Relaxed surfaces of RhGa3Cu12 (Pmm2)

Miller indices refer to the conventional cell with roughly a = 5.1 Å, b = 4.2 Å, c = 8.9 Å. A slab's termination, or an adsorbate's site, needn't be the most stable one. Unless it was free, the lattice is the bulk crystal's, which may come from another functional.

A (101) slab with H added as an adsorbate (Cu48Ga12HRh4), relaxed in RPBE with the first 32 atoms held:
65
Lattice="8.5748 0 0 0 10.6576 0 0 0 21.9479" pbc="T T F"
Ga 0 2.635 5.947
Ga 4.287 2.635 5.947
Cu 0 5.354 6.024
Cu 4.287 5.354 6.024
Cu 0 7.989 6.023
Cu 4.287 7.989 6.023
Cu 0 10.641 6.026
Cu 4.287 10.641 6.026
Cu 2.144 1.306 6.615
Cu 6.431 1.306 6.615
Cu 2.144 4.008 6.577
Cu 6.431 4.008 6.577
Cu 2.144 6.678 6.604
Cu 6.431 6.678 6.604
Cu 2.144 9.326 6.643
Cu 6.431 9.326 6.643
Cu 0 1.219 8.228
Cu 4.287 1.219 8.228
Rh 0 3.91 8.246
Rh 4.287 3.91 8.246
Cu 0 6.655 8.176
Cu 4.287 6.655 8.176
Cu 0 9.294 8.215
Cu 4.287 9.294 8.215
Cu 2.144 5.376 8.929
Cu 6.431 5.376 8.929
Ga 2.144 8.004 8.944
Ga 6.431 8.004 8.944
Ga 2.144 2.641 8.963
Ga 6.431 2.641 8.963
Cu 2.144 10.635 8.961
Cu 6.431 10.635 8.961
Ga 0 5.272 10.49
Ga 4.286 5.275 10.482
Cu 0 7.967 10.51
Cu 4.288 7.973 10.504
Cu 0 10.57 10.53
Cu 4.292 10.587 10.52
Cu 4.288 2.568 10.588
Cu 8.573 2.551 10.575
Cu 2.143 1.262 11.187
Cu 6.432 1.263 11.19
Cu 2.14 3.931 11.232
Cu 6.433 3.937 11.248
Cu 6.442 6.648 11.179
Cu 2.127 6.654 11.18
Cu 2.148 9.287 11.207
Cu 6.432 9.283 11.215
Cu 4.288 1.222 12.816
Cu 8.569 1.198 12.813
Rh 4.276 6.474 12.763
Cu 4.265 9.231 12.827
Cu 4.285 3.83 12.91
Cu 8.567 3.832 12.874
Rh 8.548 6.486 12.861
Cu 8.562 9.246 12.851
Cu 2.134 2.546 13.371
Cu 6.431 2.538 13.38
Cu 2.146 7.968 13.434
Cu 6.387 7.971 13.408
Ga 2.148 5.26 13.531
Ga 2.16 10.591 13.484
Ga 6.4 10.573 13.493
Ga 6.406 5.271 13.559
H 0.403 7.8 13.922

A (101) slab with H added as an adsorbate (Cu48Ga12HRh4), relaxed in RPBE with the first 32 atoms held:
65
Lattice="8.5748 0 0 0 10.6576 0 0 0 21.9479" pbc="T T F"
Ga 2.144 5.284 5.902
Ga 6.431 5.284 5.902
Ga 2.144 10.559 5.914
Ga 6.431 10.559 5.914
Cu 2.144 2.54 6.035
Cu 6.431 2.54 6.035
Cu 2.144 7.971 6.028
Cu 6.431 7.971 6.028
Cu 0 1.205 6.632
Cu 4.287 1.205 6.632
Cu 0 3.82 6.569
Cu 4.287 3.82 6.569
Cu 0 9.236 6.646
Cu 4.287 9.236 6.646
Rh 0 6.468 6.666
Rh 4.287 6.468 6.666
Cu 2.144 1.268 8.202
Cu 6.431 1.268 8.202
Cu 2.144 3.92 8.196
Cu 6.431 3.92 8.196
Cu 2.144 6.661 8.245
Cu 6.431 6.661 8.245
Cu 2.144 9.293 8.221
Cu 6.431 9.293 8.221
Cu 0 2.537 8.888
Cu 4.287 2.537 8.888
Ga 0 5.276 8.963
Ga 4.287 5.276 8.963
Cu 0 7.966 8.952
Cu 4.287 7.966 8.952
Cu 0 10.589 8.953
Cu 4.287 10.589 8.953
Ga 2.136 2.635 10.504
Ga 6.439 2.635 10.504
Cu 2.148 5.376 10.541
Cu 6.427 5.376 10.541
Ga 2.137 8.015 10.52
Ga 6.437 8.015 10.52
Cu 2.141 10.639 10.461
Cu 6.434 10.639 10.461
Cu 0 1.234 11.173
Cu 4.287 1.233 11.181
Rh 4.287 3.923 11.178
Rh 0 3.954 11.207
Cu 0 6.657 11.211
Cu 4.287 6.668 11.245
Cu 4.287 9.319 11.227
Cu 0 9.291 11.263
Cu 2.144 1.312 12.829
Cu 6.431 1.312 12.829
Cu 2.163 6.693 12.821
Cu 6.412 6.693 12.821
Cu 2.142 9.349 12.796
Cu 6.432 9.349 12.796
Cu 2.148 4.002 12.863
Cu 6.427 4.002 12.863
Cu 4.287 0 13.399
Cu 0 5.376 13.432
Cu 4.287 5.361 13.395
Cu 4.287 8.007 13.402
Cu 0 10.653 13.389
Ga 0 2.628 13.468
Ga 4.287 2.628 13.477
Cu 0 7.985 13.452
H 0 6.656 14.457

A (101) slab with H added as an adsorbate (Cu48Ga12HRh4), relaxed in RPBE with the first 32 atoms held:
65
Lattice="8.5748 0 0 0 10.6576 0 0 0 21.9479" pbc="T T F"
Ga 0 2.635 5.947
Ga 4.287 2.635 5.947
Cu 0 5.354 6.024
Cu 4.287 5.354 6.024
Cu 0 7.989 6.023
Cu 4.287 7.989 6.023
Cu 0 10.641 6.026
Cu 4.287 10.641 6.026
Cu 2.144 1.306 6.615
Cu 6.431 1.306 6.615
Cu 2.144 4.008 6.577
Cu 6.431 4.008 6.577
Cu 2.144 6.678 6.604
Cu 6.431 6.678 6.604
Cu 2.144 9.326 6.643
Cu 6.431 9.326 6.643
Cu 0 1.219 8.228
Cu 4.287 1.219 8.228
Rh 0 3.91 8.246
Rh 4.287 3.91 8.246
Cu 0 6.655 8.176
Cu 4.287 6.655 8.176
Cu 0 9.294 8.215
Cu 4.287 9.294 8.215
Cu 2.144 5.376 8.929
Cu 6.431 5.376 8.929
Ga 2.144 8.004 8.944
Ga 6.431 8.004 8.944
Ga 2.144 2.641 8.963
Ga 6.431 2.641 8.963
Cu 2.144 10.635 8.961
Cu 6.431 10.635 8.961
Ga 0.001 5.276 10.488
Ga 4.288 5.283 10.48
Cu 0.001 7.952 10.518
Cu 4.288 7.97 10.499
Cu 0 10.574 10.514
Cu 4.288 10.581 10.518
Cu 0 2.559 10.576
Cu 4.287 2.57 10.593
Cu 2.144 1.256 11.186
Cu 6.431 1.256 11.186
Cu 2.143 3.932 11.233
Cu 6.432 3.932 11.234
Cu 2.113 6.646 11.193
Cu 6.465 6.645 11.194
Cu 2.144 9.28 11.211
Cu 6.432 9.28 11.211
Cu 0.001 1.223 12.806
Cu 4.289 1.225 12.815
Rh 4.288 6.492 12.755
Cu 4.288 9.246 12.822
Cu 0.001 9.27 12.814
Cu 4.289 3.843 12.919
Cu 0.001 3.854 12.862
Rh 0.003 6.543 12.947
Cu 2.14 2.552 13.364
Cu 6.437 2.551 13.364
Cu 2.154 7.999 13.421
Cu 6.422 7.997 13.419
Ga 2.165 5.28 13.523
Ga 6.414 5.282 13.524
Ga 2.155 10.588 13.488
Ga 6.422 10.587 13.488
H 0.035 6.752 14.525

A (101) slab with CH3 added as an adsorbate (CCu48Ga12H3Rh4), relaxed in RPBE with the first 32 atoms held:
68
Lattice="8.5748 0 0 0 10.6576 0 0 0 21.9479" pbc="T T F"
Ga 2.144 5.284 5.902
Ga 6.431 5.284 5.902
Ga 2.144 10.559 5.914
Ga 6.431 10.559 5.914
Cu 2.144 2.54 6.035
Cu 6.431 2.54 6.035
Cu 2.144 7.971 6.028
Cu 6.431 7.971 6.028
Cu 0 1.205 6.632
Cu 4.287 1.205 6.632
Cu 0 3.82 6.569
Cu 4.287 3.82 6.569
Cu 0 9.236 6.646
Cu 4.287 9.236 6.646
Rh 0 6.468 6.666
Rh 4.287 6.468 6.666
Cu 2.144 1.268 8.202
Cu 6.431 1.268 8.202
Cu 2.144 3.92 8.196
Cu 6.431 3.92 8.196
Cu 2.144 6.661 8.245
Cu 6.431 6.661 8.245
Cu 2.144 9.293 8.221
Cu 6.431 9.293 8.221
Cu 0 2.537 8.888
Cu 4.287 2.537 8.888
Ga 0 5.276 8.963
Ga 4.287 5.276 8.963
Cu 0 7.966 8.952
Cu 4.287 7.966 8.952
Cu 0 10.589 8.953
Cu 4.287 10.589 8.953
Ga 2.13 2.636 10.505
Ga 6.445 2.636 10.505
Cu 2.144 5.368 10.525
Cu 6.431 5.368 10.525
Ga 2.133 8.017 10.509
Ga 6.442 8.017 10.509
Cu 2.138 10.639 10.461
Cu 6.437 10.639 10.461
Cu 0 1.235 11.171
Cu 4.288 1.233 11.179
Rh 4.288 3.92 11.177
Rh 0 3.97 11.236
Cu 0 6.658 11.245
Cu 4.288 6.665 11.226
Cu 4.288 9.319 11.221
Cu 0 9.276 11.288
Cu 2.146 1.307 12.828
Cu 6.43 1.308 12.828
Cu 2.173 6.693 12.774
Cu 6.402 6.692 12.775
Cu 2.143 9.344 12.794
Cu 6.432 9.344 12.793
Cu 2.146 4 12.859
Cu 6.43 4 12.859
Cu 4.288 5.362 13.38
Cu 4.288 8.002 13.39
Cu 0 10.654 13.391
Cu 4.288 10.653 13.396
Ga 0.001 2.621 13.464
Ga 4.288 2.627 13.475
Cu 0.001 5.42 13.507
Cu 0 7.957 13.496
C 0.011 6.587 15.24
H 8.551 7.663 15.525
H 7.696 6.137 15.7
H 0.927 6.19 15.695

A (101) slab with CH3 added as an adsorbate (CCu48Ga12H3Rh4), relaxed in RPBE with the first 32 atoms held:
68
Lattice="8.5748 0 0 0 10.6576 0 0 0 21.9479" pbc="T T F"
Ga 0 2.635 5.947
Ga 4.287 2.635 5.947
Cu 0 5.354 6.024
Cu 4.287 5.354 6.024
Cu 0 7.989 6.023
Cu 4.287 7.989 6.023
Cu 0 10.641 6.026
Cu 4.287 10.641 6.026
Cu 2.144 1.306 6.615
Cu 6.431 1.306 6.615
Cu 2.144 4.008 6.577
Cu 6.431 4.008 6.577
Cu 2.144 6.678 6.604
Cu 6.431 6.678 6.604
Cu 2.144 9.326 6.643
Cu 6.431 9.326 6.643
Cu 0 1.219 8.228
Cu 4.287 1.219 8.228
Rh 0 3.91 8.246
Rh 4.287 3.91 8.246
Cu 0 6.655 8.176
Cu 4.287 6.655 8.176
Cu 0 9.294 8.215
Cu 4.287 9.294 8.215
Cu 2.144 5.376 8.929
Cu 6.431 5.376 8.929
Ga 2.144 8.004 8.944
Ga 6.431 8.004 8.944
Ga 2.144 2.641 8.963
Ga 6.431 2.641 8.963
Cu 2.144 10.635 8.961
Cu 6.431 10.635 8.961
Ga 4.289 5.274 10.486
Ga 8.573 5.274 10.487
Cu 0.01 7.98 10.495
Cu 4.277 7.981 10.496
Cu 0 10.586 10.499
Cu 4.287 10.586 10.499
Cu 0.009 2.551 10.57
Cu 4.277 2.551 10.57
Cu 6.431 1.261 11.182
Cu 2.143 3.931 11.214
Cu 6.431 3.923 11.237
Cu 2.143 6.648 11.153
Cu 6.431 6.653 11.163
Cu 6.431 9.291 11.192
Cu 2.143 1.232 11.28
Cu 2.143 9.329 11.294
Cu 0.013 1.204 12.791
Cu 4.274 1.203 12.792
Rh 4.29 6.481 12.766
Rh 8.571 6.481 12.766
Cu 0.003 9.245 12.795
Cu 4.284 9.245 12.795
Cu 4.296 3.831 12.88
Cu 8.565 3.832 12.88
Cu 2.143 7.926 13.35
Cu 6.43 2.527 13.364
Cu 2.142 2.584 13.357
Cu 6.43 7.976 13.371
Ga 2.143 5.273 13.521
Ga 6.43 5.278 13.531
Ga 6.431 10.572 13.482
Ga 2.143 10.567 13.778
C 2.136 10.47 15.815
H 1.159 0.157 16.175
H 2.929 0.468 16.195
H 2.315 9.442 16.155
